Relaxed structures: P21/c Pd7Se2(10-1) on P4/nmm WO3(001)

1 cell of Pd7Se2(10-1) on 2 of WO3(001), with [010] along [100]; the film is strained by −0.5% and −1.1% in the plane and +1.2% along its normal. The learned potential PET-MAD placed the film on the substrate, for up to three pairs of terminations. DFT then relaxed up to 6 Å on each side of the interface, with the rest of the substrate held and the rest of the film rigid, and the same atoms of each slab alone.

The interface (72 O, 35 Pd, 10 Se and 24 W atoms), relaxed in r2SCAN+rVV10:
141
Lattice="5.3025 0 0 0 10.6049 0 0 0 50.4" pbc="T T F"
O 0 2.65 7.243
O 0 7.953 7.243
W 0.006 2.653 8.928
W 0.006 7.955 8.928
O 1.351 1.299 9.203
O 3.949 1.298 9.205
O 1.346 4.006 9.193
O 3.942 3.998 9.193
O 1.351 6.601 9.203
O 3.949 6.601 9.205
O 1.346 9.309 9.193
O 3.942 9.301 9.193
W 2.656 0.001 9.619
W 2.656 5.304 9.619
O 5.3 2.655 11.251
O 2.653 5.3 11.337
O 5.3 7.958 11.251
O 2.653 10.602 11.337
W 0 2.651 13.005
W 0 7.954 13.005
O 1.326 1.326 13.262
O 3.977 1.326 13.262
O 1.326 3.977 13.262
O 3.977 3.977 13.262
O 1.326 6.628 13.262
O 3.977 6.628 13.262
O 1.326 9.279 13.262
O 3.977 9.279 13.262
W 2.651 0 13.519
W 2.651 5.302 13.519
O 0 2.651 15.173
O 0 7.954 15.173
O 2.651 0 15.272
O 2.651 5.302 15.272
W 0 2.651 16.926
W 0 7.954 16.926
O 1.326 1.326 17.182
O 3.977 1.326 17.182
O 1.326 3.977 17.182
O 3.977 3.977 17.182
O 1.326 6.628 17.182
O 3.977 6.628 17.182
O 1.326 9.279 17.182
O 3.977 9.279 17.182
W 2.651 0 17.439
W 2.651 5.302 17.439
O 0 2.651 19.093
O 0 7.954 19.093
O 2.651 0 19.192
O 2.651 5.302 19.192
W 0 2.651 20.846
W 0 7.954 20.846
O 1.326 1.326 21.103
O 3.977 1.326 21.103
O 1.326 3.977 21.103
O 3.977 3.977 21.103
O 1.326 6.628 21.103
O 3.977 6.628 21.103
O 1.326 9.279 21.103
O 3.977 9.279 21.103
W 2.651 0 21.359
W 2.651 5.302 21.359
O 0 2.651 23.013
O 0 7.954 23.013
O 2.651 0 23.112
O 2.651 5.302 23.112
W 0 2.651 24.766
W 0 7.954 24.766
O 1.326 1.326 25.023
O 3.977 1.326 25.023
O 1.326 3.977 25.023
O 3.977 3.977 25.023
O 1.326 6.628 25.023
O 3.977 6.628 25.023
O 1.326 9.279 25.023
O 3.977 9.279 25.023
W 2.651 0.005 25.306
W 2.661 5.31 25.28
O 5.259 2.556 26.934
O 5.241 7.915 26.947
O 2.731 5.367 27.046
O 2.632 0.022 27.072
W 0.001 2.644 28.654
W 0.018 7.978 28.673
O 1.382 3.917 28.846
O 4.077 4.032 29.008
O 1.331 6.636 28.959
O 4.012 9.319 28.992
O 1.258 1.313 29.12
O 3.943 1.409 29.122
O 1.318 9.233 29.102
W 2.635 5.273 29.187
W 2.663 0.017 29.278
O 4.045 6.733 29.368
O 2.457 5.13 30.909
O 2.676 10.533 31.036
Pd 4.234 7.207 31.557
Se 0.187 3.187 31.959
Pd 1.073 0.734 32.547
Pd 1.104 8.535 32.603
Pd 3.599 4.622 32.735
Pd 3.781 9.795 32.827
Pd 0.843 5.623 32.906
Pd 3.792 1.843 32.953
Se 2.81 6.982 33.433
Pd 1.617 3.142 33.955
Se 0.248 9.944 34.453
Pd 4.822 7.32 34.831
Pd 2.405 0.603 35.048
Pd 4.746 4.503 35.086
Pd 2.066 8.444 35.348
Pd 5.097 1.644 35.351
Pd 2.202 5.608 35.546
Se 3.05 2.903 35.905
Pd 4.241 9.771 36.498
Se 0.216 6.007 36.963
Pd 1.102 3.35 37.331
Pd 1.202 0.497 37.525
Pd 3.441 7.251 37.522
Pd 3.854 4.403 37.83
Pd 0.791 8.254 37.833
Pd 3.751 1.548 38.021
Se 2.891 9.406 38.529
Pd 1.611 5.82 38.947
Se 0.442 1.985 39.395
Pd 4.936 9.982 39.763
Pd 2.493 3.259 39.978
Pd 4.573 7.165 40.019
Pd 2.257 0.486 40.216
Pd 5.124 4.254 40.233
Pd 1.819 8.348 40.682
Se 3.018 5.497 40.936
Pd 4.404 1.75 41.415
Pd 0.934 5.927 42.148
Pd 1.252 3.098 42.445
Pd 3.739 9.817 42.353
Pd 1.064 0.144 42.58
Pd 3.877 4.146 42.749
Pd 3.62 7.08 42.676
Se 0.452 8.368 42.763
Se 2.922 1.547 43.317

The strained slab of P21/c Pd7Se2(10-1) alone (35 Pd and 10 Se atoms), relaxed in r2SCAN+rVV10:
45
Lattice="5.3025 0 0 0 10.6049 0 0 0 25.6" pbc="T T F"
Pd 4.377 7.473 7
Se 0.244 3.349 7.191
Pd 1.218 0.86 7.878
Pd 3.545 4.688 7.867
Pd 1.3 8.687 7.9
Pd 0.829 5.658 8.055
Pd 3.869 1.922 8.197
Pd 3.766 9.821 8.372
Se 2.808 6.917 8.6
Pd 1.678 3.257 9.206
Se 0.42 10.081 9.745
Pd 4.826 7.441 10.074
Pd 4.795 4.614 10.305
Pd 2.496 0.739 10.379
Pd 5.155 1.775 10.624
Pd 2.115 8.523 10.636
Pd 2.235 5.694 10.809
Se 3.105 3.036 11.18
Pd 4.309 9.869 11.762
Se 0.25 6.117 12.191
Pd 1.148 3.451 12.593
Pd 1.247 0.598 12.788
Pd 3.487 7.351 12.785
Pd 3.899 4.504 13.092
Pd 0.836 8.355 13.095
Pd 3.797 1.649 13.284
Se 2.936 9.507 13.792
Pd 1.657 5.921 14.21
Se 0.487 2.086 14.657
Pd 4.982 10.082 15.026
Pd 2.538 3.36 15.241
Pd 4.618 7.266 15.282
Pd 2.303 0.587 15.478
Pd 5.17 4.354 15.495
Pd 1.865 8.449 15.945
Se 3.064 5.598 16.199
Pd 4.449 1.851 16.677
Pd 0.98 6.028 17.41
Pd 3.784 9.918 17.615
Pd 1.298 3.199 17.707
Pd 1.109 0.245 17.843
Pd 3.665 7.18 17.939
Pd 3.922 4.247 18.012
Se 0.497 8.469 18.026
Se 2.967 1.648 18.58

The interface (72 O, 35 Pd, 10 Se and 24 W atoms), relaxed in r2SCAN+rVV10:
141
Lattice="5.3025 0 0 0 10.6049 0 0 0 50.4" pbc="T T F"
O 0 2.65 6.873
O 0 7.953 6.873
W 0.006 2.653 8.558
W 0.006 7.955 8.558
O 1.351 1.299 8.832
O 3.949 1.298 8.834
O 1.346 4.006 8.823
O 3.942 3.998 8.823
O 1.351 6.601 8.832
O 3.949 6.601 8.834
O 1.346 9.309 8.823
O 3.942 9.301 8.823
W 2.656 0.001 9.249
W 2.656 5.304 9.249
O 5.3 2.655 10.881
O 5.3 7.958 10.881
O 2.653 5.3 10.966
O 2.653 10.602 10.966
W 0 2.651 12.635
W 0 7.954 12.635
O 1.326 1.326 12.892
O 3.977 1.326 12.892
O 1.326 3.977 12.892
O 3.977 3.977 12.892
O 1.326 6.628 12.892
O 3.977 6.628 12.892
O 1.326 9.279 12.892
O 3.977 9.279 12.892
W 2.651 0 13.148
W 2.651 5.302 13.148
O 0 2.651 14.802
O 0 7.954 14.802
O 2.651 0 14.901
O 2.651 5.302 14.901
W 0 2.651 16.555
W 0 7.954 16.555
O 1.326 1.326 16.812
O 3.977 1.326 16.812
O 1.326 3.977 16.812
O 3.977 3.977 16.812
O 1.326 6.628 16.812
O 3.977 6.628 16.812
O 1.326 9.279 16.812
O 3.977 9.279 16.812
W 2.651 0 17.069
W 2.651 5.302 17.069
O 0 2.651 18.723
O 0 7.954 18.723
O 2.651 0 18.822
O 2.651 5.302 18.822
W 0 2.651 20.476
W 0 7.954 20.476
O 1.326 1.326 20.732
O 3.977 1.326 20.732
O 1.326 3.977 20.732
O 3.977 3.977 20.732
O 1.326 6.628 20.732
O 3.977 6.628 20.732
O 1.326 9.279 20.732
O 3.977 9.279 20.732
W 2.651 0 20.989
W 2.651 5.302 20.989
O 0 2.651 22.643
O 0 7.954 22.643
O 2.651 0 22.742
O 2.651 5.302 22.742
W 0 2.651 24.396
W 0 7.954 24.396
O 1.326 1.326 24.653
O 3.977 1.326 24.653
O 1.326 3.977 24.653
O 3.977 3.977 24.653
O 1.326 6.628 24.653
O 3.977 6.628 24.653
O 1.326 9.279 24.653
O 3.977 9.279 24.653
W 2.655 5.303 24.939
W 2.649 10.603 24.927
O 5.293 7.943 26.534
O 5.286 2.682 26.602
O 2.629 0.009 26.689
O 2.683 5.286 26.698
W 0 2.658 28.325
W 0.003 7.946 28.254
O 1.321 6.644 28.582
O 3.989 9.254 28.585
O 1.286 1.34 28.747
O 3.977 1.362 28.69
O 1.331 3.947 28.713
O 4.021 6.651 28.743
O 1.284 9.247 28.698
O 4.015 3.96 28.844
W 2.65 5.316 28.943
W 2.658 10.59 28.874
O 2.76 10.455 30.601
O 2.478 5.492 30.657
Se 1.692 2.206 31.975
Pd 2.2 6.787 32.414
Pd 2.544 9.615 32.465
Pd 5.073 3.422 32.781
Se 4.597 5.898 32.846
Pd 5.146 8.345 32.77
Pd 0.216 0.507 32.87
Pd 2.522 4.172 33.138
Pd 3.184 1.479 33.772
Se 1.889 8.253 34.278
Pd 0.75 5.434 34.784
Pd 1.043 2.634 35.022
Pd 3.959 9.498 34.958
Pd 3.501 6.541 35.072
Pd 1.341 10.496 35.279
Pd 3.772 3.753 35.543
Se 4.548 1.138 35.806
Pd 0.451 7.949 36.282
Se 1.733 4.286 36.801
Pd 2.618 1.556 37.283
Pd 4.949 5.495 37.41
Pd 2.709 9.346 37.412
Pd 0.059 2.647 37.717
Pd 2.298 6.499 37.72
Pd 5.259 10.398 37.908
Se 4.349 7.727 38.3
Pd 3.145 4 38.792
Se 1.919 0.235 39.316
Pd 1.065 8.215 39.648
Pd 3.97 1.488 39.875
Pd 0.935 5.346 39.898
Pd 1.308 2.492 40.132
Pd 3.654 9.25 40.152
Pd 3.658 6.408 40.434
Se 4.55 3.761 40.813
Pd 0.502 10.598 41.303
Se 1.607 6.965 41.798
Pd 2.536 4.015 42.095
Pd 2.677 1.328 42.355
Pd 4.963 8.171 42.474
Pd 0.109 5.222 42.639
Pd 2.408 9.144 42.603
Pd 0.032 2.396 42.667
Se 4.382 10.514 43.304
Pd 3.096 6.365 43.483

The strained slab of P21/c Pd7Se2(10-1) alone (35 Pd and 10 Se atoms), relaxed in r2SCAN+rVV10:
45
Lattice="5.3025 0 0 0 10.6049 0 0 0 25.6" pbc="T T F"
Se 1.772 1.559 7.015
Se 4.581 5.35 7.518
Pd 2.747 9.575 7.613
Pd 2.478 6.615 7.715
Pd 5.196 2.966 7.755
Pd 0.128 0.02 7.931
Pd 2.574 3.866 8.003
Pd 5.092 7.768 8.213
Pd 3.261 1.352 8.937
Se 1.89 8.229 9.402
Pd 0.672 5.343 9.607
Pd 1.113 2.643 10.127
Pd 3.987 9.474 10.134
Pd 3.48 6.612 10.339
Pd 1.355 10.478 10.353
Pd 3.778 3.774 10.553
Se 4.603 1.173 10.952
Pd 0.493 7.925 11.395
Se 1.733 4.352 11.814
Pd 2.628 1.569 12.367
Pd 4.954 5.501 12.512
Pd 2.715 9.352 12.514
Pd 0.064 2.653 12.819
Pd 2.304 6.505 12.822
Pd 5.264 10.404 13.011
Se 4.355 7.733 13.403
Pd 3.15 4.006 13.894
Se 1.925 0.241 14.418
Pd 1.07 8.221 14.75
Pd 3.975 1.494 14.977
Pd 0.941 5.352 15
Pd 1.313 2.498 15.234
Pd 3.659 9.256 15.254
Pd 3.663 6.414 15.536
Se 4.556 3.767 15.915
Pd 0.507 10.604 16.405
Se 1.613 6.971 16.901
Pd 2.541 4.021 17.197
Pd 2.683 1.334 17.457
Pd 4.968 8.177 17.576
Pd 0.115 5.228 17.741
Pd 2.413 9.15 17.706
Pd 0.037 2.402 17.769
Se 4.387 10.52 18.406
Pd 3.102 6.37 18.585

The interface (72 O, 35 Pd, 10 Se and 24 W atoms), relaxed in r2SCAN+rVV10:
141
Lattice="5.3025 0 0 0 10.6049 0 0 0 50.4" pbc="T T F"
O 0 2.65 6.955
O 0 7.953 6.955
W 0.006 2.653 8.64
W 0.006 7.955 8.64
O 1.351 1.299 8.915
O 3.949 1.298 8.917
O 1.346 4.006 8.905
O 3.942 3.998 8.905
O 1.351 6.601 8.915
O 3.949 6.601 8.917
O 1.346 9.309 8.905
O 3.942 9.301 8.905
W 2.656 0.001 9.331
W 2.656 5.304 9.331
O 5.3 2.655 10.963
O 2.653 5.3 11.049
O 5.3 7.958 10.963
O 2.653 10.602 11.049
W 0 2.651 12.717
W 0 7.954 12.717
O 1.326 1.326 12.974
O 3.977 1.326 12.974
O 1.326 3.977 12.974
O 3.977 3.977 12.974
O 1.326 6.628 12.974
O 3.977 6.628 12.974
O 1.326 9.279 12.974
O 3.977 9.279 12.974
W 2.651 0 13.231
W 2.651 5.302 13.231
O 0 2.651 14.885
O 0 7.954 14.885
O 2.651 0 14.984
O 2.651 5.302 14.984
W 0 2.651 16.638
W 0 7.954 16.638
O 1.326 1.326 16.894
O 3.977 1.326 16.894
O 1.326 3.977 16.894
O 3.977 3.977 16.894
O 1.326 6.628 16.894
O 3.977 6.628 16.894
O 1.326 9.279 16.894
O 3.977 9.279 16.894
W 2.651 0 17.151
W 2.651 5.302 17.151
O 0 2.651 18.805
O 0 7.954 18.805
O 2.651 0 18.904
O 2.651 5.302 18.904
W 0 2.651 20.558
W 0 7.954 20.558
O 1.326 1.326 20.815
O 3.977 1.326 20.815
O 1.326 3.977 20.815
O 3.977 3.977 20.815
O 1.326 6.628 20.815
O 3.977 6.628 20.815
O 1.326 9.279 20.815
O 3.977 9.279 20.815
W 2.651 0 21.071
W 2.651 5.302 21.071
O 0 2.651 22.725
O 0 7.954 22.725
O 2.651 0 22.824
O 2.651 5.302 22.824
W 0 2.651 24.479
W 0 7.954 24.479
O 1.326 1.326 24.735
O 3.977 1.326 24.735
O 1.326 3.977 24.735
O 3.977 3.977 24.735
O 1.326 6.628 24.735
O 3.977 6.628 24.735
O 1.326 9.279 24.735
O 3.977 9.279 24.735
W 2.652 0.002 25.012
W 2.65 5.304 25.017
O 0.001 2.638 26.62
O 0 7.938 26.678
O 2.642 5.332 26.773
O 2.662 10.595 26.774
W 0.01 2.656 28.341
W 0.011 7.951 28.4
O 1.326 1.359 28.709
O 1.296 3.969 28.729
O 3.99 3.959 28.688
O 4.027 1.346 28.769
O 4.006 6.65 28.836
O 1.314 9.261 28.789
O 4.015 9.261 28.839
O 1.307 6.654 28.854
W 2.668 0.013 28.972
W 2.66 5.29 29.003
O 2.591 0.135 30.704
O 2.678 5.132 30.723
Se 5.053 3.602 31.882
Pd 1.286 0.396 32.271
Se 2.327 7.278 32.546
Pd 2.976 4.5 32.814
Pd 3.666 1.78 32.97
Pd 0.572 5.557 33.217
Pd 0.372 8.418 33.295
Pd 3.057 9.44 33.495
Pd 0.864 2.712 33.79
Se 5.075 0.088 33.999
Pd 3.806 6.886 34.436
Se 2.788 3.303 35.05
Pd 1.769 0.558 35.434
Pd 4.794 4.48 35.626
Pd 1.746 8.325 35.668
Pd 4.337 1.616 35.922
Pd 2.076 5.505 35.901
Pd 4.476 9.373 36.142
Se 5.302 6.76 36.444
Pd 1.286 2.981 37.006
Se 2.495 9.858 37.505
Pd 3.409 7.182 37.895
Pd 0.446 0.478 38.087
Pd 3.509 4.329 38.089
Pd 3.098 1.481 38.397
Pd 0.859 8.235 38.394
Pd 0.779 5.41 38.523
Se 5.187 2.645 39.074
Pd 3.904 9.655 39.514
Se 2.692 5.744 40.062
Pd 1.963 3.251 40.269
Pd 4.807 7.078 40.466
Pd 1.567 0.403 40.588
Pd 4.617 4.36 40.77
Pd 2.147 8.009 40.779
Pd 4.099 1.579 41.216
Se 0.034 9.286 41.478
Pd 1.332 5.546 42.113
Pd 0.767 2.93 42.693
Pd 3.245 9.73 42.661
Pd 3.735 6.662 42.868
Pd 3.399 3.917 43.033
Pd 0.616 0.256 43.24
Se 2.766 1.574 43.312
Pd 0.925 7.963 43.25

The strained slab of P21/c Pd7Se2(10-1) alone (35 Pd and 10 Se atoms), relaxed in r2SCAN+rVV10:
45
Lattice="5.3025 0 0 0 10.6049 0 0 0 25.6" pbc="T T F"
Se 4.989 3.756 7.085
Pd 1.394 0.702 7.574
Se 2.465 7.179 7.672
Pd 3.77 1.919 8.269
Pd 3.19 4.748 8.341
Pd 0.495 8.431 8.408
Pd 0.638 5.645 8.481
Pd 3.085 9.459 8.56
Pd 0.973 2.955 8.97
Se 5.095 0.037 9.125
Pd 3.897 7.03 9.701
Se 2.816 3.186 10.464
Pd 1.861 0.599 10.554
Pd 1.761 8.38 10.83
Pd 4.824 4.495 10.864
Pd 4.479 1.565 11.117
Pd 2.127 5.526 11.078
Pd 4.505 9.386 11.34
Se 0.07 6.786 11.672
Pd 1.29 3 12.293
Se 2.523 9.857 12.721
Pd 3.437 7.181 13.111
Pd 0.474 0.476 13.303
Pd 3.536 4.327 13.305
Pd 3.126 1.48 13.613
Pd 0.886 8.234 13.61
Pd 0.807 5.409 13.738
Se 5.215 2.644 14.289
Pd 3.932 9.654 14.729
Se 2.72 5.743 15.278
Pd 1.99 3.25 15.485
Pd 4.834 7.077 15.682
Pd 1.594 0.402 15.804
Pd 4.644 4.359 15.986
Pd 2.175 8.007 15.995
Pd 4.127 1.578 16.431
Se 0.062 9.285 16.694
Pd 1.36 5.544 17.329
Pd 0.795 2.929 17.909
Pd 3.273 9.728 17.877
Pd 3.762 6.66 18.084
Pd 3.426 3.915 18.249
Pd 0.643 0.255 18.456
Se 2.793 1.573 18.528
Pd 0.952 7.962 18.466
